Relaxed structures from a DFT study of an adlayer of C6H6 on Mo(111)

They can include metastable forms and reference structures, such as a clean host or a free molecule. Learned potentials proposed many of the starting structures, and made any amorphous part.

A slab (C12H12Mo108), relaxed in rev-vdW-DF2 with the first 54 atoms held:
132
Lattice="13.3588 0 0 -6.6794 11.5691 0 0 0 27.5" pbc="T T F"
Mo 0 2.571 6
Mo 4.453 2.571 6
Mo 8.906 2.571 6
Mo -2.226 6.427 6
Mo 2.227 6.427 6
Mo 6.679 6.427 6
Mo -4.453 10.284 6
Mo 0 10.284 6
Mo 4.453 10.284 6
Mo 2.227 1.286 6.909
Mo 6.679 1.286 6.909
Mo 11.132 1.286 6.909
Mo 0 5.142 6.909
Mo 4.453 5.142 6.909
Mo 8.906 5.142 6.909
Mo -2.226 8.998 6.909
Mo 2.226 8.998 6.909
Mo 6.679 8.998 6.909
Mo 0 0 7.818
Mo 4.453 0 7.818
Mo 8.906 0 7.818
Mo -2.227 3.856 7.818
Mo 2.226 3.856 7.818
Mo 6.679 3.856 7.818
Mo -4.453 7.713 7.818
Mo 0 7.713 7.818
Mo 4.453 7.713 7.818
Mo 0 2.571 8.727
Mo 4.453 2.571 8.727
Mo 8.906 2.571 8.727
Mo -2.226 6.427 8.727
Mo 2.227 6.427 8.727
Mo 6.679 6.427 8.727
Mo -4.453 10.284 8.727
Mo 0 10.284 8.727
Mo 4.453 10.284 8.727
Mo 2.227 1.286 9.636
Mo 6.679 1.286 9.636
Mo 11.132 1.286 9.636
Mo 0 5.142 9.636
Mo 4.453 5.142 9.636
Mo 8.906 5.142 9.636
Mo -2.226 8.998 9.636
Mo 2.226 8.998 9.636
Mo 6.679 8.998 9.636
Mo 0 0 10.545
Mo 4.453 0 10.545
Mo 8.906 0 10.545
Mo -2.227 3.856 10.545
Mo 2.226 3.856 10.545
Mo 6.679 3.856 10.545
Mo -4.453 7.713 10.545
Mo 0 7.713 10.545
Mo 4.453 7.713 10.545
Mo -0.001 2.571 11.451
Mo 4.455 2.568 11.462
Mo 8.905 2.57 11.463
Mo -2.226 6.429 11.463
Mo 2.226 6.431 11.462
Mo 6.679 6.427 11.465
Mo -4.45 10.283 11.463
Mo 0 10.283 11.459
Mo 4.449 10.282 11.462
Mo 2.23 1.284 12.396
Mo 6.682 1.281 12.4
Mo 11.132 1.283 12.397
Mo 0.002 5.143 12.397
Mo 4.458 5.143 12.387
Mo 8.905 5.142 12.387
Mo -2.222 8.998 12.4
Mo 2.225 8.998 12.401
Mo 6.681 8.993 12.386
Mo 4.437 0.009 13.281
Mo 8.924 0.011 13.283
Mo 6.679 3.83 13.308
Mo 2.23 3.859 13.272
Mo 11.13 3.857 13.273
Mo -4.431 7.726 13.307
Mo -0.001 7.692 13.283
Mo 4.432 7.724 13.308
Mo 6.679 11.564 13.272
Mo 0.002 2.57 14.151
Mo 4.443 2.569 14.24
Mo 8.914 2.567 14.238
Mo -2.22 6.422 14.238
Mo 2.222 6.42 14.236
Mo 6.681 6.426 14.248
Mo -4.456 10.293 14.24
Mo 0.001 10.283 14.169
Mo 4.456 10.29 14.236
Mo 4.474 5.15 15.01
Mo 8.887 5.152 15.008
Mo 6.682 8.975 15.009
Mo 2.189 1.306 15.112
Mo 6.679 1.26 15.112
Mo 11.17 1.307 15.117
Mo -0.001 5.096 15.117
Mo -2.205 9.01 15.113
Mo 2.204 9.01 15.11
Mo 4.453 0 15.771
Mo 8.908 -0.001 15.775
Mo 2.252 3.871 15.76
Mo 6.679 3.877 15.753
Mo 11.106 3.871 15.758
Mo -0.001 7.709 15.775
Mo 4.469 7.702 15.753
Mo 8.887 7.701 15.753
Mo 6.679 11.538 15.76
C -0.728 1.304 17.512
C 0.725 1.305 17.515
C -1.461 2.574 17.509
C 1.458 2.573 17.515
C -0.734 3.833 17.509
C 0.732 3.832 17.512
C -0.727 9.019 17.547
C -1.457 10.291 17.541
C 1.458 10.282 17.55
C -0.728 11.545 17.541
C 0.738 11.538 17.548
C 0.721 9.015 17.55
H 1.206 0.492 18.075
H 12.149 0.493 18.075
H 5.489 0.809 18.089
H 7.884 0.801 18.094
H 2.402 2.562 18.076
H 10.956 2.564 18.075
H -1.196 4.654 18.075
H 1.194 4.654 18.075
H -1.22 8.202 18.092
H 1.208 8.193 18.093
H -2.41 10.281 18.09
H 2.413 10.265 18.092

A slab (C12H12Mo108), relaxed in rev-vdW-DF2 with the first 54 atoms held:
132
Lattice="13.3588 0 0 -6.6794 11.5691 0 0 0 27.5" pbc="T T F"
Mo 0 2.571 6
Mo 4.453 2.571 6
Mo 8.906 2.571 6
Mo -2.226 6.427 6
Mo 2.227 6.427 6
Mo 6.679 6.427 6
Mo -4.453 10.284 6
Mo 0 10.284 6
Mo 4.453 10.284 6
Mo 2.227 1.286 6.909
Mo 6.679 1.286 6.909
Mo 11.132 1.286 6.909
Mo 0 5.142 6.909
Mo 4.453 5.142 6.909
Mo 8.906 5.142 6.909
Mo -2.226 8.998 6.909
Mo 2.226 8.998 6.909
Mo 6.679 8.998 6.909
Mo 0 0 7.818
Mo 4.453 0 7.818
Mo 8.906 0 7.818
Mo -2.227 3.856 7.818
Mo 2.226 3.856 7.818
Mo 6.679 3.856 7.818
Mo -4.453 7.713 7.818
Mo 0 7.713 7.818
Mo 4.453 7.713 7.818
Mo 0 2.571 8.727
Mo 4.453 2.571 8.727
Mo 8.906 2.571 8.727
Mo -2.226 6.427 8.727
Mo 2.227 6.427 8.727
Mo 6.679 6.427 8.727
Mo -4.453 10.284 8.727
Mo 0 10.284 8.727
Mo 4.453 10.284 8.727
Mo 2.227 1.286 9.636
Mo 6.679 1.286 9.636
Mo 11.132 1.286 9.636
Mo 0 5.142 9.636
Mo 4.453 5.142 9.636
Mo 8.906 5.142 9.636
Mo -2.226 8.998 9.636
Mo 2.226 8.998 9.636
Mo 6.679 8.998 9.636
Mo 0 0 10.545
Mo 4.453 0 10.545
Mo 8.906 0 10.545
Mo -2.227 3.856 10.545
Mo 2.226 3.856 10.545
Mo 6.679 3.856 10.545
Mo -4.453 7.713 10.545
Mo 0 7.713 10.545
Mo 4.453 7.713 10.545
Mo -0.001 2.572 11.451
Mo 4.455 2.569 11.463
Mo 8.904 2.57 11.463
Mo -2.226 6.429 11.463
Mo 2.226 6.431 11.462
Mo 6.679 6.428 11.466
Mo -4.449 10.283 11.463
Mo 0 10.284 11.459
Mo 4.449 10.282 11.462
Mo 2.229 1.284 12.396
Mo 6.682 1.282 12.4
Mo 11.132 1.284 12.397
Mo 0.002 5.144 12.397
Mo 4.458 5.144 12.387
Mo 8.905 5.143 12.387
Mo -2.221 8.998 12.4
Mo 2.226 8.999 12.401
Mo 6.68 8.994 12.386
Mo 4.437 0.009 13.282
Mo 8.923 0.012 13.283
Mo 6.679 3.831 13.307
Mo -2.228 3.858 13.273
Mo 2.231 3.86 13.272
Mo -4.431 7.726 13.308
Mo 0 7.692 13.283
Mo 4.432 7.725 13.308
Mo 6.679 11.564 13.272
Mo 0.002 2.571 14.151
Mo 4.443 2.569 14.24
Mo 8.914 2.569 14.238
Mo -2.22 6.422 14.239
Mo 2.222 6.421 14.236
Mo 6.682 6.426 14.248
Mo -4.457 10.294 14.24
Mo 0.001 10.284 14.169
Mo 4.457 10.292 14.236
Mo 4.474 5.151 15.009
Mo 8.888 5.153 15.008
Mo 6.682 8.976 15.009
Mo 2.188 1.308 15.112
Mo 6.679 1.261 15.112
Mo 11.17 1.309 15.116
Mo 0 5.098 15.118
Mo -2.205 9.011 15.112
Mo 2.205 9.012 15.111
Mo 4.452 0 15.771
Mo 8.909 0.005 15.775
Mo 2.252 3.872 15.761
Mo 6.679 3.879 15.753
Mo 11.107 3.872 15.759
Mo 0.002 7.711 15.775
Mo 4.47 7.704 15.753
Mo 8.887 7.703 15.753
Mo 6.678 11.54 15.761
C -0.729 1.307 17.514
C 0.722 1.306 17.517
C -1.461 2.578 17.511
C 1.457 2.574 17.516
C -0.733 3.836 17.511
C 0.734 3.833 17.513
C -0.713 9.016 17.547
C 0.736 9.025 17.547
C -1.455 10.281 17.541
C -0.737 11.541 17.541
C 0.729 11.549 17.547
C 1.46 10.299 17.55
H 1.204 0.492 18.077
H 12.145 0.496 18.075
H 5.472 0.8 18.089
H 7.867 0.817 18.091
H 2.402 2.561 18.077
H 10.955 2.569 18.075
H -1.193 4.658 18.076
H 1.197 4.655 18.076
H -1.197 8.195 18.093
H 1.23 8.208 18.09
H -2.407 10.261 18.089
H 2.416 10.291 18.092

A slab (C18H18Mo108), relaxed in rev-vdW-DF2 with the first 54 atoms held:
144
Lattice="13.3588 0 0 -6.6794 11.5691 0 0 0 27.5" pbc="T T F"
Mo 0 2.571 6
Mo 4.453 2.571 6
Mo 8.906 2.571 6
Mo -2.226 6.427 6
Mo 2.227 6.427 6
Mo 6.679 6.427 6
Mo -4.453 10.284 6
Mo 0 10.284 6
Mo 4.453 10.284 6
Mo 2.227 1.286 6.909
Mo 6.679 1.286 6.909
Mo 11.132 1.286 6.909
Mo 0 5.142 6.909
Mo 4.453 5.142 6.909
Mo 8.906 5.142 6.909
Mo -2.226 8.998 6.909
Mo 2.226 8.998 6.909
Mo 6.679 8.998 6.909
Mo 0 0 7.818
Mo 4.453 0 7.818
Mo 8.906 0 7.818
Mo -2.227 3.856 7.818
Mo 2.226 3.856 7.818
Mo 6.679 3.856 7.818
Mo -4.453 7.713 7.818
Mo 0 7.713 7.818
Mo 4.453 7.713 7.818
Mo 0 2.571 8.727
Mo 4.453 2.571 8.727
Mo 8.906 2.571 8.727
Mo -2.226 6.427 8.727
Mo 2.227 6.427 8.727
Mo 6.679 6.427 8.727
Mo -4.453 10.284 8.727
Mo 0 10.284 8.727
Mo 4.453 10.284 8.727
Mo 2.227 1.286 9.636
Mo 6.679 1.286 9.636
Mo 11.132 1.286 9.636
Mo 0 5.142 9.636
Mo 4.453 5.142 9.636
Mo 8.906 5.142 9.636
Mo -2.226 8.998 9.636
Mo 2.226 8.998 9.636
Mo 6.679 8.998 9.636
Mo 0 0 10.545
Mo 4.453 0 10.545
Mo 8.906 0 10.545
Mo -2.227 3.856 10.545
Mo 2.226 3.856 10.545
Mo 6.679 3.856 10.545
Mo -4.453 7.713 10.545
Mo 0 7.713 10.545
Mo 4.453 7.713 10.545
Mo 0 2.571 11.459
Mo 4.452 2.57 11.461
Mo 8.906 2.571 11.461
Mo -2.227 6.426 11.461
Mo 2.227 6.428 11.461
Mo 6.679 6.427 11.459
Mo -4.453 10.284 11.461
Mo -0.001 10.284 11.459
Mo 4.452 10.283 11.461
Mo 2.228 1.284 12.394
Mo 6.682 1.283 12.392
Mo 11.136 1.284 12.392
Mo 0.002 5.139 12.392
Mo 4.456 5.141 12.392
Mo 8.907 5.141 12.394
Mo -2.223 8.997 12.392
Mo 2.228 8.997 12.394
Mo 6.682 8.995 12.392
Mo 4.431 0.012 13.283
Mo 8.927 0.013 13.283
Mo 6.678 3.831 13.283
Mo 2.248 3.87 13.283
Mo 11.111 3.868 13.282
Mo -4.432 7.726 13.283
Mo -0.002 7.687 13.283
Mo 4.432 7.724 13.283
Mo 6.678 11.543 13.283
Mo 0.001 2.57 14.151
Mo 4.454 2.57 14.216
Mo 8.906 2.569 14.216
Mo -2.226 6.426 14.216
Mo 2.227 6.425 14.216
Mo 6.68 6.426 14.151
Mo -4.453 10.282 14.216
Mo 0 10.283 14.151
Mo 4.454 10.283 14.217
Mo 6.679 1.232 15.112
Mo 2.18 1.311 15.107
Mo 11.177 1.31 15.112
Mo -0.001 5.088 15.112
Mo 4.497 5.167 15.112
Mo 8.86 5.167 15.107
Mo 6.679 8.945 15.112
Mo -2.182 9.023 15.112
Mo 2.18 9.023 15.107
Mo 4.434 0.009 15.766
Mo 8.923 0.01 15.768
Mo 6.678 3.833 15.767
Mo 2.244 3.867 15.768
Mo 11.114 3.865 15.766
Mo -4.435 7.723 15.768
Mo -0.001 7.69 15.767
Mo 4.434 7.722 15.766
Mo 6.678 11.546 15.767
C -0.728 1.301 17.514
C 0.724 1.302 17.516
C -1.464 2.572 17.51
C 1.458 2.573 17.516
C -0.736 3.832 17.511
C 0.733 3.831 17.515
C 5.951 5.157 17.514
C 7.404 5.159 17.517
C 5.216 6.429 17.51
C 8.138 6.429 17.516
C 5.943 7.689 17.511
C 7.412 7.688 17.515
C -0.729 9.013 17.514
C 0.724 9.015 17.517
C -1.464 10.285 17.51
C 1.458 10.286 17.516
C -0.736 11.545 17.511
C 0.733 11.545 17.515
H 1.207 0.491 18.08
H 12.149 0.494 18.084
H 5.485 0.794 18.084
H 7.87 0.796 18.086
H 2.401 2.559 18.081
H 10.956 2.56 18.082
H 5.47 4.35 18.084
H 7.887 4.348 18.081
H -1.195 4.651 18.084
H 1.19 4.651 18.086
H 4.278 6.416 18.083
H 9.08 6.416 18.082
H -1.21 8.206 18.084
H 1.207 8.205 18.081
H 5.485 8.507 18.084
H 7.87 8.508 18.086
H -2.402 10.272 18.082
H 2.401 10.272 18.082

A slab (C18H18Mo108), relaxed in rev-vdW-DF2 with the first 54 atoms held:
144
Lattice="13.3588 0 0 -6.6794 11.5691 0 0 0 27.5" pbc="T T F"
Mo 0 2.571 6
Mo 4.453 2.571 6
Mo 8.906 2.571 6
Mo -2.226 6.427 6
Mo 2.227 6.427 6
Mo 6.679 6.427 6
Mo -4.453 10.284 6
Mo 0 10.284 6
Mo 4.453 10.284 6
Mo 2.227 1.286 6.909
Mo 6.679 1.286 6.909
Mo 11.132 1.286 6.909
Mo 0 5.142 6.909
Mo 4.453 5.142 6.909
Mo 8.906 5.142 6.909
Mo -2.226 8.998 6.909
Mo 2.226 8.998 6.909
Mo 6.679 8.998 6.909
Mo 0 0 7.818
Mo 4.453 0 7.818
Mo 8.906 0 7.818
Mo -2.227 3.856 7.818
Mo 2.226 3.856 7.818
Mo 6.679 3.856 7.818
Mo -4.453 7.713 7.818
Mo 0 7.713 7.818
Mo 4.453 7.713 7.818
Mo 0 2.571 8.727
Mo 4.453 2.571 8.727
Mo 8.906 2.571 8.727
Mo -2.226 6.427 8.727
Mo 2.227 6.427 8.727
Mo 6.679 6.427 8.727
Mo -4.453 10.284 8.727
Mo 0 10.284 8.727
Mo 4.453 10.284 8.727
Mo 2.227 1.286 9.636
Mo 6.679 1.286 9.636
Mo 11.132 1.286 9.636
Mo 0 5.142 9.636
Mo 4.453 5.142 9.636
Mo 8.906 5.142 9.636
Mo -2.226 8.998 9.636
Mo 2.226 8.998 9.636
Mo 6.679 8.998 9.636
Mo 0 0 10.545
Mo 4.453 0 10.545
Mo 8.906 0 10.545
Mo -2.227 3.856 10.545
Mo 2.226 3.856 10.545
Mo 6.679 3.856 10.545
Mo -4.453 7.713 10.545
Mo 0 7.713 10.545
Mo 4.453 7.713 10.545
Mo -0.005 2.568 11.458
Mo 4.453 2.569 11.461
Mo 8.905 2.572 11.468
Mo -2.222 6.423 11.46
Mo 2.226 6.429 11.46
Mo 6.683 6.429 11.459
Mo -4.453 10.291 11.459
Mo 0.002 10.285 11.462
Mo 4.451 10.281 11.467
Mo 2.226 1.287 12.392
Mo 6.682 1.289 12.405
Mo 11.129 1.282 12.401
Mo 0.003 5.137 12.39
Mo 4.456 5.141 12.364
Mo 8.911 5.139 12.381
Mo -2.224 8.997 12.386
Mo 2.232 8.994 12.404
Mo 6.682 8.999 12.378
Mo 4.439 0.01 13.283
Mo 8.926 0.012 13.291
Mo 6.684 3.836 13.292
Mo 2.237 3.863 13.276
Mo 11.107 3.865 13.284
Mo -4.422 7.731 13.264
Mo 0.001 7.695 13.284
Mo 4.439 7.725 13.289
Mo 6.671 11.542 13.283
Mo 6.711 6.443 14.139
Mo -0.005 2.569 14.15
Mo 4.443 2.562 14.223
Mo 8.887 2.579 14.237
Mo -2.221 6.426 14.194
Mo 2.217 6.423 14.223
Mo -4.453 10.29 14.197
Mo 0.001 10.282 14.155
Mo 4.449 10.258 14.234
Mo 4.487 5.16 15.008
Mo 2.177 1.308 15.108
Mo 6.673 1.258 15.13
Mo 11.168 1.306 15.122
Mo -0.003 5.092 15.11
Mo 8.867 5.199 15.109
Mo 6.71 8.937 15.101
Mo -2.216 9.005 15.113
Mo 2.202 9 15.124
Mo 4.436 0.004 15.764
Mo 2.248 3.87 15.761
Mo 6.647 3.945 15.788
Mo 11.114 3.865 15.762
Mo 4.521 7.647 15.789
Mo -4.41 7.739 15.846
Mo -0.006 7.699 15.766
Mo 6.671 11.55 15.762
Mo 2.23 11.568 15.77
C -0.731 1.302 17.511
C 0.726 1.304 17.508
C -1.464 2.575 17.511
C 1.457 2.576 17.519
C -0.734 3.835 17.508
C 0.734 3.831 17.519
C 7.331 5.286 17.48
C 6.018 7.462 17.483
C -0.733 9.016 17.529
C 0.717 9.016 17.53
C -1.468 10.286 17.524
C 1.454 10.286 17.523
C -0.742 11.544 17.522
C 0.727 11.548 17.519
C 6.069 6.005 17.552
C 8.594 6.073 17.567
C 7.308 8.203 17.58
C 8.499 7.468 17.93
H 9.455 5.536 17.976
H 7.239 9.216 17.989
H 1.208 0.497 18.077
H 12.152 0.501 18.093
H 5.476 0.798 18.086
H 7.863 0.798 18.092
H 2.405 2.562 18.074
H 10.961 2.564 18.092
H 7.357 4.365 18.102
H -1.191 4.655 18.08
H 1.195 4.657 18.078
H 5.244 5.508 18.063
H 5.232 7.899 18.137
H -1.217 8.202 18.088
H 1.202 8.202 18.086
H -2.413 10.275 18.085
H 2.394 10.273 18.093
H -4.05 7.954 18.487

A slab (C24H24Mo108), relaxed in rev-vdW-DF2 with the first 54 atoms held:
156
Lattice="13.3588 0 0 -6.6794 11.5691 0 0 0 27.5" pbc="T T F"
Mo 0 2.571 6
Mo 4.453 2.571 6
Mo 8.906 2.571 6
Mo -2.226 6.427 6
Mo 2.227 6.427 6
Mo 6.679 6.427 6
Mo -4.453 10.284 6
Mo 0 10.284 6
Mo 4.453 10.284 6
Mo 2.227 1.286 6.909
Mo 6.679 1.286 6.909
Mo 11.132 1.286 6.909
Mo 0 5.142 6.909
Mo 4.453 5.142 6.909
Mo 8.906 5.142 6.909
Mo -2.226 8.998 6.909
Mo 2.226 8.998 6.909
Mo 6.679 8.998 6.909
Mo 0 0 7.818
Mo 4.453 0 7.818
Mo 8.906 0 7.818
Mo -2.227 3.856 7.818
Mo 2.226 3.856 7.818
Mo 6.679 3.856 7.818
Mo -4.453 7.713 7.818
Mo 0 7.713 7.818
Mo 4.453 7.713 7.818
Mo 0 2.571 8.727
Mo 4.453 2.571 8.727
Mo 8.906 2.571 8.727
Mo -2.226 6.427 8.727
Mo 2.227 6.427 8.727
Mo 6.679 6.427 8.727
Mo -4.453 10.284 8.727
Mo 0 10.284 8.727
Mo 4.453 10.284 8.727
Mo 2.227 1.286 9.636
Mo 6.679 1.286 9.636
Mo 11.132 1.286 9.636
Mo 0 5.142 9.636
Mo 4.453 5.142 9.636
Mo 8.906 5.142 9.636
Mo -2.226 8.998 9.636
Mo 2.226 8.998 9.636
Mo 6.679 8.998 9.636
Mo 0 0 10.545
Mo 4.453 0 10.545
Mo 8.906 0 10.545
Mo -2.227 3.856 10.545
Mo 2.226 3.856 10.545
Mo 6.679 3.856 10.545
Mo -4.453 7.713 10.545
Mo 0 7.713 10.545
Mo 4.453 7.713 10.545
Mo 6.685 6.424 11.449
Mo -0.003 2.572 11.475
Mo 4.445 2.561 11.48
Mo 8.904 2.574 11.464
Mo -2.229 6.427 11.464
Mo 2.231 6.424 11.467
Mo -4.449 10.296 11.48
Mo -0.004 10.286 11.476
Mo 4.458 10.281 11.467
Mo 11.135 1.285 12.346
Mo 0.002 5.14 12.346
Mo 2.22 1.289 12.406
Mo 6.675 1.27 12.394
Mo 4.455 5.129 12.388
Mo 8.916 5.136 12.385
Mo -2.215 9.01 12.394
Mo 2.222 9.001 12.373
Mo 6.692 9.003 12.388
Mo 4.449 0.002 13.34
Mo 8.932 0.008 13.269
Mo 6.674 3.848 13.266
Mo 2.22 3.876 13.312
Mo 11.121 3.863 13.336
Mo -4.448 7.722 13.266
Mo 0.006 7.686 13.269
Mo 4.467 7.705 13.25
Mo 6.659 11.564 13.312
Mo 6.691 6.422 14.137
Mo 4.437 2.543 14.225
Mo -0.017 2.58 14.202
Mo 8.888 2.551 14.156
Mo 2.233 6.449 14.165
Mo -2.217 6.452 14.156
Mo -4.437 10.312 14.225
Mo 0.014 10.276 14.226
Mo 4.437 10.267 14.165
Mo 6.706 1.264 15.034
Mo -2.192 8.986 15.033
Mo 2.237 8.992 15.009
Mo 2.184 1.31 15.061
Mo 11.1 1.342 15.1
Mo -0.065 5.14 15.1
Mo 8.909 5.141 15.127
Mo 4.47 5.155 15.094
Mo 6.677 8.976 15.096
Mo 6.676 3.856 15.736
Mo -4.451 7.718 15.734
Mo 4.5 7.684 15.744
Mo 2.203 3.939 15.807
Mo 6.594 11.548 15.808
Mo 11.047 3.905 15.864
Mo 0.072 7.735 15.868
Mo 2.243 11.497 15.868
Mo 4.436 0.01 16.034
C 10.736 1.896 17.269
C -0.727 5.174 17.268
C 11.925 1.036 17.464
C 0.612 4.574 17.462
C 6.012 5.135 17.533
C 7.464 5.133 17.514
C 5.276 6.405 17.533
C 8.196 6.405 17.514
C 5.998 7.66 17.531
C 7.466 7.661 17.53
C 9.444 1.356 17.736
H 10.904 2.926 17.705
H -1.534 4.515 17.706
C 1.739 5.406 17.704
C -0.903 6.564 17.731
C 5.086 11.213 17.697
H -0.508 1.538 17.785
H 0.638 3.519 17.779
C 1.536 6.838 17.824
C 3.742 10.673 17.808
C 3.191 0.749 17.904
C 5.649 0.724 17.924
H 2.251 1.306 17.929
C 4.427 1.443 17.91
H 4.432 2.531 17.854
C -2.288 10.172 17.926
H -0.115 10.318 17.882
H -4.458 10.374 17.856
C -3.505 10.9 17.912
C -1.052 10.873 17.931
H 6.601 1.257 17.962
H 8.671 2.063 18.037
H -1.902 6.883 18.029
H -2.3 9.081 17.965
H 5.547 4.34 18.133
H 7.952 4.326 18.078
H 4.343 6.393 18.111
H 9.139 6.389 18.079
C 0.227 7.319 18.106
H 2.384 7.466 18.1
H 5.54 8.474 18.108
H 7.921 8.464 18.127
H 3.62 9.624 18.081
C 2.674 11.568 18.106
H 2.641 4.975 18.165
H 5.906 10.646 18.164
H 0.099 8.29 18.596
H 1.769 11.193 18.595

A slab (C24H24Mo108), relaxed in rev-vdW-DF2 with the first 54 atoms held:
156
Lattice="13.3588 0 0 -6.6794 11.5691 0 0 0 27.5" pbc="T T F"
Mo 0 2.571 6
Mo 4.453 2.571 6
Mo 8.906 2.571 6
Mo -2.226 6.427 6
Mo 2.227 6.427 6
Mo 6.679 6.427 6
Mo -4.453 10.284 6
Mo 0 10.284 6
Mo 4.453 10.284 6
Mo 2.227 1.286 6.909
Mo 6.679 1.286 6.909
Mo 11.132 1.286 6.909
Mo 0 5.142 6.909
Mo 4.453 5.142 6.909
Mo 8.906 5.142 6.909
Mo -2.226 8.998 6.909
Mo 2.226 8.998 6.909
Mo 6.679 8.998 6.909
Mo 0 0 7.818
Mo 4.453 0 7.818
Mo 8.906 0 7.818
Mo -2.227 3.856 7.818
Mo 2.226 3.856 7.818
Mo 6.679 3.856 7.818
Mo -4.453 7.713 7.818
Mo 0 7.713 7.818
Mo 4.453 7.713 7.818
Mo 0 2.571 8.727
Mo 4.453 2.571 8.727
Mo 8.906 2.571 8.727
Mo -2.226 6.427 8.727
Mo 2.227 6.427 8.727
Mo 6.679 6.427 8.727
Mo -4.453 10.284 8.727
Mo 0 10.284 8.727
Mo 4.453 10.284 8.727
Mo 2.227 1.286 9.636
Mo 6.679 1.286 9.636
Mo 11.132 1.286 9.636
Mo 0 5.142 9.636
Mo 4.453 5.142 9.636
Mo 8.906 5.142 9.636
Mo -2.226 8.998 9.636
Mo 2.226 8.998 9.636
Mo 6.679 8.998 9.636
Mo 0 0 10.545
Mo 4.453 0 10.545
Mo 8.906 0 10.545
Mo -2.227 3.856 10.545
Mo 2.226 3.856 10.545
Mo 6.679 3.856 10.545
Mo -4.453 7.713 10.545
Mo 0 7.713 10.545
Mo 4.453 7.713 10.545
Mo -4.455 10.282 11.449
Mo 4.451 10.276 11.446
Mo 0.004 2.584 11.473
Mo 4.453 2.569 11.481
Mo 8.903 2.584 11.474
Mo -2.229 6.418 11.471
Mo 2.232 6.43 11.477
Mo 6.674 6.42 11.477
Mo 0 10.289 11.453
Mo 2.23 1.291 12.381
Mo 6.684 1.297 12.39
Mo 11.138 1.3 12.376
Mo 0.011 5.141 12.402
Mo 4.456 5.121 12.387
Mo 8.903 5.135 12.402
Mo -2.228 8.995 12.361
Mo 2.233 8.996 12.367
Mo 6.673 8.989 12.362
Mo 8.914 0.018 13.246
Mo 13.347 0.008 13.24
Mo 4.451 0.006 13.271
Mo 6.644 3.837 13.319
Mo -2.22 3.861 13.329
Mo 2.26 3.857 13.309
Mo -0.007 7.717 13.276
Mo 4.452 7.713 13.34
Mo 8.904 7.703 13.272
Mo -4.485 10.285 14.119
Mo 0.02 10.308 14.126
Mo 4.462 10.299 14.125
Mo 4.46 2.49 14.227
Mo 0 2.584 14.207
Mo 8.917 2.577 14.204
Mo -2.226 6.394 14.21
Mo 2.213 6.448 14.192
Mo 6.685 6.433 14.188
Mo 11.145 1.268 15.019
Mo 8.872 5.124 15.042
Mo 0.038 5.154 15.049
Mo -2.233 9.001 15.02
Mo 2.189 1.234 15.089
Mo 2.233 9.04 15.086
Mo 6.683 9.022 15.112
Mo 6.709 1.2 15.151
Mo 4.45 5.186 15.155
Mo -4.436 7.756 15.748
Mo 2.264 3.81 15.822
Mo 6.643 3.793 15.832
Mo -0.015 7.839 15.764
Mo 4.444 7.853 15.811
Mo -2.257 11.468 15.811
Mo 2.331 11.552 15.816
Mo 6.656 11.555 15.815
Mo -2.203 3.889 16.029
C 4.445 5.928 17.26
C -0.571 11.371 17.402
C 7.414 0.504 17.524
C 3.193 5.191 17.46
C 5.681 5.166 17.453
C 7.936 8.912 17.473
C 0.667 9.16 17.482
C -4.081 9.417 17.534
C 6.789 9.845 17.53
C -0.568 9.915 17.515
C -3.789 10.863 17.497
C 1.699 0.195 17.567
H 2.303 5.815 17.599
H 6.588 5.769 17.584
C 1.953 9.905 17.558
H 4.456 6.967 17.72
H -2.14 6.431 17.834
C 11.168 2.504 17.946
H -0.02 2.638 17.853
H 9.003 2.699 17.927
C -0.955 3.197 17.908
C 9.951 3.232 17.945
C -0.934 4.618 17.881
C 9.966 4.652 17.925
H 0.018 5.156 17.908
C -2.155 5.341 17.895
H 5.861 9.435 17.946
C -6.277 11.219 17.892
C 1.901 11.308 17.905
H 5.345 0.291 18.033
H 1.903 1.185 17.988
H 11.154 1.413 17.976
H 7.349 1.503 17.963
C 5.653 3.834 18.019
C 3.202 3.86 18.028
H 9.028 5.211 17.971
H 7.754 7.934 17.957
H 2.788 9.348 17.995
H -1.409 9.464 18.044
H 0.655 8.246 18.115
H -3.353 8.796 18.07
C 4.42 3.202 18.28
H -3.095 11.122 18.318
H 9.357 0.187 18.533
H 13.048 0.224 18.494
H 6.551 3.45 18.519
H 2.292 3.475 18.508
H 4.409 2.222 18.764
